Relaxed crystal structures

CaBi3 (Pm-3m), relaxed in r2SCAN+rVV10:
{"group": "Pm-3m", "cell": {"a": 4.941}, "sites": [["Ca", "1a", 0, 0, 0], ["Bi", "3c", 0, 0.5, 0.5]]}

CaSb3 (P-1), relaxed in r2SCAN+rVV10:
{"group": "P-1", "cell": {"a": 6.346, "b": 6.401, "c": 6.418, "alpha": 81.65, "beta": 70.11, "gamma": 77.24}, "sites": [["Ca", "2i", 0.1638, 0.1987, 0.0858], ["Sb", "2i", 0.2582, 0.0779, 0.5622], ["Sb", "2i", 0.264, 0.5262, 0.5307], ["Sb", "2i", 0.3067, 0.6666, 0.0788]]}
